Relaxed point defects in SrCaBe2O4 (Pc)

Each is one defect in a periodic cell, named by the atoms that it adds and removes. Nearby atoms may have rearranged, and its site needn't be the most stable one. Unless it was free, the lattice is the bulk crystal's, which may come from another functional.

F in place of one O atom (Be24Ca12FO47Sr12, charge +1), relaxed in r2SCAN+rVV10:
96
Lattice="-8.6249 0 -4.7567 7.4184 6.8474 -4.7564 7.4184 -6.8474 -4.7564" pbc="T T T"
O 6.288 -0.391 -12.383
O 4.062 1.151 -12.426
Be 5.463 0.762 -11.6
O 3.647 -3.315 -11.371
Ca 1.217 -2.324 -11.058
Ca 6.551 -2.313 -11.076
Ca 1.199 4.533 -11.022
Sr 2.68 1.247 -10.355
Sr 7.96 1.177 -10.344
O 8.356 -1.142 -10.058
O 3.021 -1.124 -10.046
O -0.093 0.399 -9.994
O 5.259 0.422 -10
O 10.563 0.443 -9.991
Be 3.624 -2.65 -9.913
Be 3.615 4.189 -9.902
O -0.25 -2.327 -9.235
O 5.099 -2.316 -9.238
Be -0.929 -0.752 -9.216
Be 4.436 -0.739 -9.205
Be 9.771 -0.749 -9.211
O -0.266 4.523 -9.24
Be -0.929 6.083 -9.219
O 2.567 -3.494 -8.999
O 2.586 3.329 -9.022
Ca 0.127 -4.573 -8.76
Ca 5.579 -4.526 -8.727
Ca 0.173 2.317 -8.687
Ca 5.527 2.317 -8.667
Ca 10.889 2.32 -8.674
Sr 1.612 -1.188 -8.005
Sr 7.004 -1.246 -7.98
Sr 12.322 -1.233 -7.98
Sr 1.619 5.619 -7.98
O 1.939 -5.667 -7.656
Be 2.667 -4.258 -7.661
O -3.378 1.139 -7.676
O 1.976 1.14 -7.688
O 7.34 1.134 -7.677
Be -2.743 -4.165 -7.552
O -1.15 -0.397 -7.628
O 4.207 -0.398 -7.615
O 9.557 -0.423 -7.617
Be 2.572 2.679 -7.552
Be 7.949 -4.183 -7.544
Be -2.768 2.674 -7.54
Be 7.952 2.658 -7.544
O -1.246 -4.505 -6.902
O 4.05 -4.514 -6.921
O -1.292 2.318 -6.866
O 4.058 2.323 -6.889
O 9.43 2.32 -6.884
Be 3.369 -6.097 -6.808
Be 8.752 0.743 -6.83
Be -1.966 0.757 -6.836
Be 3.388 0.765 -6.841
O -3.707 -3.281 -6.619
F 1.589 -3.317 -6.63
O 6.944 -3.327 -6.624
O 1.56 3.53 -6.641
O 6.943 3.529 -6.644
Ca 4.559 -2.314 -6.351
Ca -0.991 -2.267 -6.303
Ca 4.491 4.527 -6.325
Sr 5.931 -5.62 -5.626
Sr -4.745 1.241 -5.622
Sr 0.603 1.245 -5.613
Sr 5.95 1.242 -5.609
O 0.926 -1.17 -5.345
O -4.41 -1.125 -5.291
O 6.299 -1.136 -5.302
O -7.517 0.372 -5.271
O 3.149 0.426 -5.251
O 6.282 5.707 -5.302
Be 6.902 -2.674 -5.156
O -2.172 0.39 -5.239
Be 1.547 4.178 -5.175
Be 6.89 4.171 -5.167
Be 1.528 -2.617 -5.054
O 3.027 -2.323 -4.588
Be 2.361 -0.733 -4.486
O 3.032 4.547 -4.522
O -2.337 -2.311 -4.442
Be -3.014 -0.74 -4.433
O 0.571 -3.561 -4.285
O 5.875 -3.535 -4.27
O 0.548 3.312 -4.255
O 5.878 3.315 -4.255
Ca 3.465 2.346 -3.956
Sr -0.446 -1.228 -3.209
Sr 4.879 -1.226 -3.249
O 2.125 -0.446 -2.896
O -0.083 1.132 -2.93
O -3.25 -0.39 -2.848
Be 1.326 0.732 -2.1
O 2.005 2.299 -2.129

F in place of one O atom (Be24Ca12FO47Sr12, charge -1), loosely relaxed in r2SCAN+rVV10:
96
Lattice="-8.6249 0 -4.7567 7.4184 6.8474 -4.7564 7.4184 -6.8474 -4.7564" pbc="T T T"
O 6.23 -0.454 -12.389
O 4.009 1.127 -12.445
Be 5.433 0.715 -11.552
O 3.613 -3.333 -11.379
Ca 6.578 -2.294 -11.041
Sr 2.61 1.201 -10.388
Sr 8.069 1.334 -10.385
O 8.383 -1.12 -10.063
O -0.167 0.531 -10.051
O 2.995 -1.158 -10.046
O 5.197 0.328 -9.991
O 10.666 0.358 -10.002
Be 3.614 -2.683 -9.895
Be 3.577 4.15 -9.884
O -0.192 -2.197 -9.488
O 5.108 -2.33 -9.274
Be -0.879 -0.703 -9.281
O -0.228 4.544 -9.31
Be 4.397 -0.783 -9.196
Be 9.788 -0.741 -9.226
Be -0.93 6.077 -9.229
O 2.52 3.29 -9.052
O 5.022 4.473 -9.128
O 2.664 -3.525 -8.927
Ca 0.001 -4.444 -8.759
Ca 5.521 2.257 -8.775
Ca 0.157 2.343 -8.667
Sr 6.963 -1.206 -7.988
Sr 12.355 -1.242 -8.011
Sr 1.598 5.643 -7.979
Sr 1.653 -1.301 -7.936
O -1.086 -0.383 -7.657
O 1.972 1.12 -7.675
O 7.314 1.167 -7.741
O 1.992 -5.651 -7.63
O 4.216 -0.427 -7.603
O 9.545 -0.377 -7.638
O -3.35 1.129 -7.601
Be 2.573 2.655 -7.576
Be 7.924 2.704 -7.596
Be -2.748 -4.207 -7.494
Be 2.733 -4.178 -7.458
Be 7.918 -4.153 -7.532
Be -2.749 2.655 -7.494
F 0.573 -3.217 -7.12
O 4.243 -4.674 -6.988
O 4.067 2.305 -6.954
O 9.414 2.338 -6.968
Be 8.717 0.805 -6.886
Be 3.429 -6.126 -6.834
Be -1.919 0.733 -6.815
Be 3.398 0.746 -6.847
O -1.282 2.313 -6.783
O -1.378 -4.622 -6.74
O 6.869 -3.299 -6.677
O 6.918 3.527 -6.65
O -3.722 -3.295 -6.605
O 1.593 3.541 -6.642
Ca 9.901 -2.288 -6.394
Ca 4.489 4.494 -6.366
Ca 4.47 -2.379 -6.305
Ca -1.021 -2.197 -6.171
Sr 5.955 -5.621 -5.586
Sr 0.667 1.214 -5.603
Sr 5.934 1.252 -5.642
Sr -4.788 1.254 -5.522
O 1.059 -1.156 -5.317
O -4.409 -1.139 -5.292
O 6.272 -1.108 -5.305
O 6.286 5.687 -5.326
Be 6.933 -2.61 -5.23
O -2.083 0.259 -5.235
O -7.547 0.418 -5.22
O 3.209 0.467 -5.219
Be 1.574 4.178 -5.167
Be 6.916 4.164 -5.185
Be 1.727 -2.666 -5.114
O 3.043 4.507 -4.485
Be -3.02 -0.806 -4.417
Be 2.418 -0.71 -4.398
O 0.543 -3.451 -4.292
O 0.569 3.316 -4.256
O 6.091 -3.549 -4.202
O 3.1 -2.23 -4.24
O 5.964 3.284 -4.215
Ca 3.445 -4.52 -4.002
Ca -1.821 2.311 -4.004
Ca 3.466 2.302 -3.85
Sr -0.403 -1.237 -3.221
Sr 5.004 -1.233 -3.211
O -3.285 -0.475 -2.871
O -0.088 1.147 -2.912
O 2.134 -0.315 -2.835
O 1.968 2.349 -2.068
Be 1.304 0.789 -2.047
Ca 2.473 -2.32 -1.637

F in place of one O atom (Be24Ca12FO47Sr12, atomic moments summing to 0.5 μB), loosely relaxed in r2SCAN+rVV10:
96
Lattice="-8.6249 0 -4.7567 7.4184 6.8474 -4.7564 7.4184 -6.8474 -4.7564" pbc="T T T"
O 6.299 -0.451 -12.375
O 4.111 1.105 -12.43
Be 5.493 0.73 -11.586
Ca 6.584 -2.331 -11.042
Sr 2.669 1.237 -10.396
Sr 7.999 1.203 -10.315
O 3.011 -1.15 -10.088
O 8.401 -1.128 -10.031
O 10.81 0.183 -10.022
O 5.232 0.414 -9.99
O -0.136 0.45 -10.022
Be 3.628 -2.684 -9.928
Be 3.606 4.175 -9.947
O -0.209 -2.297 -9.378
O 5.1 -2.306 -9.267
O -0.234 4.542 -9.309
Be -0.915 -0.751 -9.25
Be 4.419 -0.754 -9.224
Be 9.814 -0.766 -9.191
Be -0.905 6.098 -9.231
O 2.664 -3.564 -8.989
O 2.625 3.314 -9.007
Ca 0.211 2.352 -8.754
Ca 0.21 -4.489 -8.681
Ca 5.466 -4.53 -8.659
Ca 10.934 2.216 -8.686
Ca 5.486 2.361 -8.689
Sr 1.623 -1.209 -8.074
Sr 12.376 -1.25 -7.987
Sr 6.96 -1.217 -7.983
Sr 1.625 5.628 -8.003
O -3.347 1.112 -7.723
O 1.963 1.155 -7.677
O 7.315 1.171 -7.717
O 1.979 -5.709 -7.61
Be 7.893 -4.167 -7.57
O -1.107 -0.466 -7.623
O 4.174 -0.415 -7.629
O 9.585 -0.33 -7.631
Be -2.747 2.663 -7.57
Be 7.889 2.719 -7.593
Be -2.734 -4.196 -7.538
Be 2.577 -4.181 -7.501
Be 2.595 2.683 -7.535
O -1.252 2.312 -6.956
O -1.258 -4.547 -6.882
Be -1.931 0.734 -6.877
Be 8.726 0.811 -6.866
O 9.376 2.366 -6.907
Be 3.42 -6.126 -6.815
O 4.054 -4.53 -6.82
Be 3.368 0.748 -6.84
O 4.05 2.321 -6.842
O 6.875 -3.316 -6.661
O 1.502 -3.218 -6.691
O -3.788 -3.363 -6.641
O -3.755 3.496 -6.631
O 6.883 3.535 -6.645
O 1.622 3.564 -6.604
Ca 9.877 -2.325 -6.433
Ca 9.838 4.533 -6.371
Ca -0.774 -2.397 -6.255
Ca 4.467 -2.311 -6.301
Ca 4.397 4.608 -6.235
Sr 5.967 -5.596 -5.586
Sr -4.753 1.249 -5.633
Sr 5.964 1.266 -5.623
Sr 0.582 1.352 -5.62
O -4.427 -1.134 -5.353
O 6.283 -1.127 -5.315
F 0.842 -0.967 -5.283
O -2.181 0.435 -5.288
O 3.101 0.365 -5.263
O 6.31 5.722 -5.322
Be 6.913 -2.665 -5.203
O -7.524 0.445 -5.244
Be 6.89 4.186 -5.193
Be 1.692 -3.158 -5.108
Be 1.543 4.189 -5.123
O -2.343 -2.291 -4.568
O 2.959 -2.309 -4.494
Be -3 -0.746 -4.523
Be 2.397 -0.776 -4.405
O 2.985 4.471 -4.369
O 0.326 -3.381 -4.299
O 5.874 3.34 -4.267
O 0.46 3.351 -4.278
O 5.943 -3.516 -4.235
Ca 3.485 2.277 -3.963
Sr 4.987 -1.293 -3.212
Sr -0.535 -1.218 -3.189
O -3.2 -0.395 -2.94
O 2.073 -0.412 -2.887
O -0.119 1.149 -2.937
O 1.98 2.315 -2.185
Be 1.294 0.771 -2.097

F in place of one O atom (Be24Ca12FO47Sr12, charge +1), relaxed in HSE06:
96
Lattice="-8.6249 0 -4.7567 7.4184 6.8474 -4.7564 7.4184 -6.8474 -4.7564" pbc="T T T"
O 4.054 1.142 -12.458
O 6.255 -0.433 -12.381
Be 5.456 0.748 -11.607
Sr 2.677 1.232 -10.399
Sr 8.025 1.223 -10.376
O 3.017 -1.148 -10.084
O 8.366 -1.144 -10.068
O 5.215 0.423 -10.012
O 10.563 0.416 -9.996
O -0.14 0.462 -10.002
Be 3.633 -2.676 -9.946
Be 3.616 4.175 -9.937
Be -0.868 -0.815 -9.55
O -0.235 -2.258 -9.332
O 5.105 -2.312 -9.295
O -0.242 4.545 -9.282
Be 4.417 -0.758 -9.238
Be 9.765 -0.758 -9.213
Be -0.925 6.096 -9.221
O 2.631 -3.54 -9.026
O 2.611 3.292 -9.033
Ca 0.188 -4.517 -8.707
Ca 5.524 -4.509 -8.663
Ca 5.499 2.304 -8.694
Ca 0.214 2.369 -8.7
Sr 1.685 -1.256 -8.014
Sr 6.986 -1.237 -8.028
Sr 12.36 -1.236 -8.005
Sr 1.643 5.606 -7.988
O 1.972 -5.709 -7.688
O -3.337 1.11 -7.665
O 1.96 1.124 -7.676
O 7.314 1.144 -7.699
Be -2.754 -4.183 -7.561
Be 2.584 -4.189 -7.556
Be 7.931 -4.181 -7.556
O 4.175 -0.434 -7.636
O 9.513 -0.422 -7.617
Be -2.754 2.672 -7.575
Be 2.587 2.654 -7.556
Be 7.92 2.678 -7.582
F -1.185 -0.444 -7.489
O -1.271 -4.549 -6.914
O 4.055 -4.54 -6.881
Be 8.724 0.782 -6.882
O -1.269 2.281 -6.898
O 4.059 2.299 -6.899
O 9.41 2.312 -6.94
Be 3.374 -6.099 -6.833
Be 3.377 0.744 -6.842
O -3.745 -3.307 -6.651
O 1.569 -3.309 -6.66
O 6.905 -3.313 -6.659
Be -2.042 0.86 -6.724
O -3.764 3.517 -6.661
O 6.936 3.541 -6.653
O 1.585 3.528 -6.645
Ca 9.903 -2.348 -6.389
Ca 4.483 -2.326 -6.34
Ca -0.843 4.522 -6.322
Ca 4.48 4.522 -6.316
Ca 9.83 4.52 -6.322
Ca -0.819 -2.43 -6.224
Sr 5.953 -5.616 -5.611
Sr -4.778 1.222 -5.599
Sr 0.646 1.267 -5.581
Sr 5.953 1.269 -5.632
O -4.41 -1.145 -5.312
O 0.936 -1.129 -5.324
O 6.305 -1.125 -5.322
O 6.293 5.707 -5.313
Be 1.555 -2.661 -5.189
Be 6.883 -2.692 -5.199
O -7.547 0.433 -5.246
O -2.222 0.437 -5.217
O 3.166 0.417 -5.24
Be 1.557 4.181 -5.174
Be 6.907 4.186 -5.187
O -2.325 -2.311 -4.512
O 3.023 -2.313 -4.532
Be 2.341 -0.754 -4.471
O 3.03 4.53 -4.497
Be -3.02 -0.764 -4.447
O 0.506 -3.52 -4.301
O 5.91 -3.517 -4.265
O 0.55 3.323 -4.26
O 5.909 3.306 -4.272
Ca 3.465 -4.531 -3.963
Ca 3.469 2.314 -3.936
Sr 4.879 -1.254 -3.247
Sr -0.438 -1.228 -3.231
O -3.247 -0.432 -2.859
O 2.111 -0.427 -2.874
O -0.097 1.142 -2.927
Be 1.306 0.755 -2.089
O 1.993 2.306 -2.145

F in place of one O atom (Be24Ca12FO47Sr12, atomic moments summing to 0.5 μB), loosely relaxed in HSE06:
96
Lattice="-8.6249 0 -4.7567 7.4184 6.8474 -4.7564 7.4184 -6.8474 -4.7564" pbc="T T T"
O 4.092 1.123 -12.454
O 6.281 -0.468 -12.363
Be 5.479 0.734 -11.601
Ca 6.604 -2.334 -11.02
Sr 2.679 1.227 -10.403
Sr 8.041 1.233 -10.385
O 2.992 -1.154 -10.1
O 10.616 0.43 -10.079
Be 3.577 -2.695 -9.962
O 8.408 -1.106 -10.002
O 5.206 0.415 -10.006
O -0.106 0.474 -9.994
Be 3.628 4.164 -9.937
O -0.287 -2.316 -9.333
O 5.056 -2.326 -9.32
O -0.239 4.547 -9.327
Be 4.385 -0.779 -9.247
Be 9.84 -0.675 -9.206
Be -0.934 6.087 -9.227
O 2.563 -3.537 -9.048
O 2.639 3.293 -9.004
Ca 0.177 -4.504 -8.778
Ca 5.532 -4.474 -8.66
Ca 5.508 2.312 -8.676
Ca 0.219 2.367 -8.733
Ca 10.836 2.229 -8.626
Sr 1.583 -1.231 -8.069
Sr 6.91 -1.226 -8.016
Sr 12.392 -1.246 -7.95
Sr 1.636 5.604 -8.001
O 1.944 -5.711 -7.718
O 4.126 -0.456 -7.651
O 9.82 -0.129 -7.674
O -3.304 1.093 -7.665
O 1.947 1.143 -7.651
O 7.346 1.142 -7.696
Be -2.743 -4.206 -7.561
Be 2.567 -4.185 -7.585
Be -2.728 2.657 -7.56
Be 7.905 2.694 -7.554
Be 7.884 -4.17 -7.546
Be 2.604 2.657 -7.531
F -1.166 -0.428 -7.274
O 4.036 -4.56 -6.961
Be 3.374 -6.099 -6.896
O -1.245 -4.568 -6.917
Be 8.765 0.8 -6.878
O -1.246 2.288 -6.875
O 4.073 2.277 -6.886
O 9.363 2.403 -6.85
Be 3.372 0.726 -6.835
O 6.752 -3.408 -6.683
Be -2.027 0.848 -6.677
O -3.77 3.477 -6.665
O 6.853 3.538 -6.676
O -3.748 -3.347 -6.638
O 1.627 -3.276 -6.636
O 1.66 3.573 -6.59
Ca 9.841 -2.268 -6.494
Ca 4.407 -2.357 -6.345
Ca 4.449 4.513 -6.284
Ca -0.764 -2.461 -6.228
Sr 5.894 -5.624 -5.623
Sr -4.779 1.224 -5.606
Sr 5.968 1.238 -5.605
Sr 0.656 1.26 -5.561
O 6.252 -1.161 -5.392
O -4.411 -1.157 -5.319
O 0.961 -1.126 -5.284
O -7.582 0.428 -5.257
O 6.272 5.697 -5.298
Be 1.587 -2.652 -5.152
Be 6.833 -2.733 -5.233
Be 7.841 -0.936 -5.248
O 3.184 0.416 -5.227
O -2.286 0.496 -5.16
Be 6.893 4.179 -5.201
Be 1.579 4.221 -5.111
O -2.305 -2.302 -4.553
O 3.035 -2.323 -4.457
Be -3.032 -0.761 -4.456
Be 2.364 -0.743 -4.437
O 3.039 4.551 -4.405
O 0.522 -3.526 -4.291
O 5.893 -3.547 -4.256
O 0.52 3.35 -4.255
O 5.938 3.287 -4.257
Ca 3.482 2.303 -3.884
Sr 4.977 -1.302 -3.257
Sr -0.462 -1.228 -3.231
O -0.098 1.126 -2.953
O -3.274 -0.481 -2.873
O 2.138 -0.374 -2.86
Be 1.285 0.773 -2.091
O 1.948 2.33 -2.135
Ca 2.446 -2.281 -1.604

F in place of one O atom (Be24Ca12FO47Sr12, charge -1), relaxed in HSE06:
96
Lattice="-8.6249 0 -4.7567 7.4184 6.8474 -4.7564 7.4184 -6.8474 -4.7564" pbc="T T T"
Sr 3.76 -1.227 -12.683
O 4.113 1.138 -12.433
O 6.282 -0.463 -12.349
Be 5.486 0.743 -11.583
Sr 8.055 1.232 -10.375
Sr 2.614 1.254 -10.439
O 2.969 -1.147 -10.133
O 10.6 0.461 -10.108
Be 3.535 -2.703 -9.996
O 8.411 -1.093 -9.971
O 5.216 0.416 -9.988
O -0.081 0.479 -9.879
Be 3.67 4.178 -9.902
O -0.313 -2.35 -9.39
O 5.012 -2.349 -9.398
Be 4.338 -0.779 -9.285
O -0.259 4.562 -9.273
Be 9.867 -0.641 -9.195
Be -0.944 6.088 -9.209
O 2.517 -3.532 -9.078
O 2.666 3.32 -8.98
O 7.965 3.295 -9.038
Ca 0.154 -4.495 -8.807
Ca 0.256 2.389 -8.773
Ca 5.528 -4.461 -8.669
Ca 10.775 2.216 -8.562
Ca 5.578 2.313 -8.63
Sr 1.497 -1.19 -8.146
Sr 6.762 -1.221 -8.058
Sr 1.656 5.613 -7.967
O 1.927 -5.697 -7.734
O 4.092 -0.483 -7.68
O 10.012 -0.024 -7.69
O -3.302 1.077 -7.671
O 7.438 1.107 -7.68
Be -2.712 -4.204 -7.559
Be 2.54 -4.16 -7.611
Be 7.857 -4.172 -7.559
O 1.956 1.162 -7.644
Be -2.74 2.65 -7.568
Be 8.018 2.646 -7.48
Be 2.628 2.66 -7.522
F -1.173 -0.447 -7.224
O 4.014 -4.538 -7.002
Be 3.36 -6.067 -6.914
O -1.207 -4.581 -6.92
Be 8.656 0.235 -6.858
O -1.251 2.289 -6.894
O 4.1 2.26 -6.881
Be 3.375 0.714 -6.847
O 9.453 2.633 -6.79
O 6.712 -3.422 -6.709
O 1.622 -3.239 -6.653
Be -2.03 0.846 -6.678
O -3.816 3.448 -6.691
O 6.865 3.5 -6.65
O -3.613 -3.303 -6.594
Ca 9.815 -2.286 -6.559
O 1.7 3.591 -6.567
Ca 4.354 -2.351 -6.337
Ca -6.181 -2.16 -6.288
Ca -0.796 4.496 -6.286
Ca 4.453 4.502 -6.281
Ca -0.783 -2.476 -6.206
Sr 5.851 -5.625 -5.631
Sr -4.786 1.23 -5.624
Sr 6.038 1.215 -5.582
Sr 0.648 1.253 -5.571
O 6.196 -1.186 -5.396
Be 7.867 -0.959 -5.412
Be 6.809 -2.73 -5.253
O -4.381 -1.137 -5.283
O 0.943 -1.127 -5.261
O -7.576 0.405 -5.271
O 6.265 5.693 -5.293
O 3.171 0.41 -5.245
O -2.297 0.527 -5.154
Be 6.884 4.17 -5.186
Be 1.584 -2.65 -5.148
Be 1.577 4.238 -5.086
O -2.274 -2.28 -4.484
O 3.034 -2.306 -4.466
Be -3.015 -0.732 -4.427
Be 2.366 -0.742 -4.443
O 3.039 4.563 -4.391
O 5.894 -3.57 -4.263
O 0.494 3.345 -4.274
O 5.91 3.287 -4.259
Ca 3.495 2.293 -3.908
Sr 5 -1.317 -3.269
Sr -0.422 -1.261 -3.193
O -0.114 1.114 -2.959
O -3.27 -0.455 -2.854
O 2.153 -0.338 -2.875
O 1.924 2.322 -2.16
Be 1.276 0.786 -2.108
